Relaxed crystal structures

BiP5 (P21/m), relaxed in r2SCAN+rVV10:
{"group": "P2_1/m", "cell": {"a": 5.017, "b": 9.578, "c": 5.542, "beta": 101.85}, "sites": [["Bi", "2e", 0.0218, 0.25, 0.4082], ["P", "2e", 0.3188, 0.25, 0.9006], ["P", "4f", 0.2937, 0.5206, 0.4009], ["P", "4f", 0.3688, 0.5855, 0.0434]]}

BiP5 (Cmc21), relaxed in r2SCAN+rVV10:
{"group": "Cmc2_1", "cell": {"a": 10.464, "b": 11.316, "c": 4.697}, "sites": [["Bi", "4a", 0, 0.376, 0.011], ["P", "8b", 0.3327, 0.3413, 0.0313], ["P", "4a", 0, 0.156, 0.8192], ["P", "8b", 0.3114, 0.1536, 0.8815]]}
